Relaxed crystal structures

PbLuAgS3 (Cmc21), relaxed in rev-vdW-DF2:
{"group": "Cmc2_1", "cell": {"a": 3.971, "b": 13.3, "c": 10.426}, "sites": [["Ag", "4a", 0, 0.0605, 0], ["Pb", "4a", 0, 0.2271, 0.451], ["Lu", "4a", 0, 0.4904, 0.2564], ["S", "4a", 0, 0.1218, 0.222], ["S", "4a", 0, 0.1501, 0.7939], ["S", "4a", 0, 0.4309, 0.0057]]}

PbLuCuS3 (Cmcm), relaxed in rev-vdW-DF2:
{"group": "Cmcm", "cell": {"a": 3.864, "b": 12.941, "c": 9.976}, "sites": [["Pb", "4c", 0, 0.2478, 0.25], ["Lu", "4a", 0, 0, 0], ["Cu", "4c", 0, 0.5328, 0.25], ["S", "4c", 0, 0.9252, 0.25], ["S", "8f", 0, 0.3628, 0.5608]]}

PbLuAgS3 (Cmcm), relaxed in rev-vdW-DF2:
{"group": "Cmcm", "cell": {"a": 3.957, "b": 13.072, "c": 10.188}, "sites": [["Pb", "4c", 0, 0.2528, 0.25], ["Lu", "4a", 0, 0, 0], ["Ag", "4c", 0, 0.542, 0.25], ["S", "4c", 0, 0.9167, 0.25], ["S", "8f", 0, 0.3606, 0.5431]]}

PbLuCuSe3 (Cmcm), relaxed in rev-vdW-DF2:
{"group": "Cmcm", "cell": {"a": 4.004, "b": 13.498, "c": 10.361}, "sites": [["Pb", "4c", 0, 0.242, 0.25], ["Lu", "4a", 0, 0, 0], ["Cu", "4c", 0, 0.5329, 0.25], ["Se", "4c", 0, 0.9213, 0.25], ["Se", "8f", 0, 0.3598, 0.5586]]}

PbLuAuSe3 (Cmcm), relaxed in rev-vdW-DF2:
{"group": "Cmcm", "cell": {"a": 4.041, "b": 13.668, "c": 10.541}, "sites": [["Pb", "4c", 0, 0.2332, 0.25], ["Lu", "4a", 0, 0, 0], ["Au", "4c", 0, 0.5417, 0.25], ["Se", "4c", 0, 0.911, 0.25], ["Se", "8f", 0, 0.3565, 0.5428]]}

PbLuAuS3 (Cmc21), relaxed in rev-vdW-DF2:
{"group": "Cmc2_1", "cell": {"a": 4.002, "b": 14.048, "c": 10.263}, "sites": [["Au", "4a", 0, 0.1349, 0], ["Pb", "4a", 0, 0.1938, 0.4679], ["Lu", "4a", 0, 0.4785, 0.2597], ["S", "4a", 0, 0.1057, 0.2224], ["S", "4a", 0, 0.1511, 0.7729], ["S", "4a", 0, 0.4454, 0.0002]]}

PbLuAuSe3 (Cmc21), relaxed in rev-vdW-DF2:
{"group": "Cmc2_1", "cell": {"a": 4.136, "b": 14.275, "c": 10.754}, "sites": [["Au", "4a", 0, 0.1355, 0], ["Pb", "4a", 0, 0.1982, 0.4636], ["Lu", "4a", 0, 0.4729, 0.2672], ["Se", "4a", 0, 0.1037, 0.224], ["Se", "4a", 0, 0.1629, 0.773], ["Se", "4a", 0, 0.4463, 0.0047]]}

TlLuHgSe3 (Cmcm), relaxed in rev-vdW-DF2:
{"group": "Cmcm", "cell": {"a": 4.136, "b": 14.494, "c": 10.896}, "sites": [["Tl", "4c", 0, 0.2573, 0.25], ["Lu", "4a", 0, 0, 0], ["Hg", "4c", 0, 0.5563, 0.25], ["Se", "4c", 0, 0.9305, 0.25], ["Se", "8f", 0, 0.3665, 0.5347]]}

PbLuAuSe3 (Cmcm), relaxed in rev-vdW-DF2:
{"group": "Cmcm", "cell": {"a": 4.145, "b": 14.363, "c": 10.778}, "sites": [["Pb", "4c", 0, 0.3004, 0.25], ["Lu", "4a", 0, 0, 0], ["Au", "4c", 0, 0.6445, 0.25], ["Se", "4c", 0, 0.9475, 0.25], ["Se", "8f", 0, 0.3669, 0.5225]]}

PbLuAuSe3 (C2/m), relaxed in rev-vdW-DF2:
{"group": "C2/m", "cell": {"a": 13.681, "b": 4.156, "c": 11.758, "beta": 105.24}, "sites": [["Au", "2b", 0, 0.5, 0], ["Au", "2c", 0, 0, 0.5], ["Lu", "4i", 0.8519, 0, 0.136], ["Pb", "4i", 0.1671, 0, 0.3384], ["Se", "4i", 0.2085, 0, 0.1075], ["Se", "4i", 0.4961, 0, 0.2092], ["Se", "4i", 0.8272, 0, 0.3724]]}

PbLuAuSe3 (P-1), relaxed in rev-vdW-DF2:
{"group": "P-1", "cell": {"a": 4.152, "b": 7.13, "c": 11.515, "alpha": 107.79, "beta": 89.99, "gamma": 106.84}, "sites": [["Pb", "2i", 0.0681, 0.5163, 0.8498], ["Lu", "2i", 0.2162, 0.9396, 0.6447], ["Au", "1a", 0, 0, 0], ["Au", "1h", 0.5, 0.5, 0.5], ["Se", "2i", 0.1596, 0.8068, 0.3876], ["Se", "2i", 0.3932, 0.2824, 0.2836], ["Se", "2i", 0.3779, 0.2129, 0.8918]]}

TlLuHgSe3 (P-1), relaxed in rev-vdW-DF2:
{"group": "P-1", "cell": {"a": 4.144, "b": 7.587, "c": 11.331, "alpha": 103.17, "beta": 92.17, "gamma": 105.03}, "sites": [["Tl", "2i", 0.097, 0.5097, 0.8498], ["Lu", "2i", 0.2525, 0.9796, 0.6487], ["Hg", "1a", 0, 0, 0], ["Hg", "1h", 0.5, 0.5, 0.5], ["Se", "2i", 0.1445, 0.7927, 0.4008], ["Se", "2i", 0.3577, 0.2608, 0.2968], ["Se", "2i", 0.4293, 0.1844, 0.892]]}
